Relaxed crystal structures

MnPtBi (F-43m), relaxed in r2SCAN:
{"group": "F-43m", "cell": {"a": 6.385}, "sites": [["Mn", "4a", 0, 0, 0], ["Bi", "4b", 0.5, 0.5, 0.5], ["Pt", "4c", 0.25, 0.25, 0.25]]}

Mn2NiBi2 (P63mc), relaxed in r2SCAN:
{"group": "P6_3mc", "cell": {"a": 4.28, "c": 13.3}, "sites": [["Bi", "2a", 0, 0, 0], ["Bi", "2b", "1/3", "2/3", 0.7603], ["Mn", "2b", "1/3", "2/3", 0.1376], ["Mn", "2b", "1/3", "2/3", 0.3723], ["Ni", "2b", "1/3", "2/3", 0.5646]]}

Mn3NiBi3 (R3m), relaxed in r2SCAN:
{"group": "R3m", "cell": {"a": 4.28, "c": 29.184}, "sites": [["Bi", "3a", 0, 0, 0], ["Bi", "3a", 0, 0, 0.7864], ["Bi", "3a", 0, 0, 0.2243], ["Mn", "3a", 0, 0, 0.3964], ["Mn", "3a", 0, 0, 0.5044], ["Mn", "3a", 0, 0, 0.6096], ["Ni", "3a", 0, 0, 0.697]]}

Mn2SnBi (P-6m2), relaxed in r2SCAN:
{"group": "P-6m2", "cell": {"a": 4.171, "c": 5.986}, "sites": [["Mn", "2g", 0, 0, 0.2407], ["Sn", "1c", "1/3", "2/3", 0], ["Bi", "1f", "2/3", "1/3", 0.5]]}

Mn4SnBi3 (Pmm2), relaxed in r2SCAN:
{"group": "Pmm2", "cell": {"a": 6.012, "b": 4.234, "c": 7.369}, "sites": [["Mn", "2e", 0.2472, 0, 0.004], ["Mn", "2f", 0.2431, 0.5, 0.4934], ["Sn", "1a", 0, 0, 0.3315], ["Bi", "1b", 0, 0.5, 0.832], ["Bi", "1c", 0.5, 0, 0.6638], ["Bi", "1d", 0.5, 0.5, 0.1669]]}

MnRhBi (F-43m), relaxed in r2SCAN:
{"group": "F-43m", "cell": {"a": 6.26}, "sites": [["Mn", "4a", 0, 0, 0], ["Bi", "4b", 0.5, 0.5, 0.5], ["Rh", "4c", 0.25, 0.25, 0.25]]}

MnPdBi (F-43m), relaxed in r2SCAN:
{"group": "F-43m", "cell": {"a": 6.368}, "sites": [["Mn", "4a", 0, 0, 0], ["Bi", "4b", 0.5, 0.5, 0.5], ["Pd", "4c", 0.25, 0.25, 0.25]]}

Mn2NiBi2 (P-4m2), relaxed in r2SCAN:
{"group": "P-4m2", "cell": {"a": 4.226, "c": 5.957}, "sites": [["Ni", "1a", 0, 0, 0], ["Mn", "2g", 0, 0.5, 0.2367], ["Bi", "2g", 0, 0.5, 0.7296]]}

Mn2PdBi2 (P63mc), relaxed in r2SCAN:
{"group": "P6_3mc", "cell": {"a": 4.393, "c": 13.712}, "sites": [["Bi", "2a", 0, 0, 0], ["Bi", "2b", "1/3", "2/3", 0.7771], ["Mn", "2b", "1/3", "2/3", 0.1523], ["Mn", "2b", "1/3", "2/3", 0.3798], ["Pd", "2b", "1/3", "2/3", 0.5772]]}
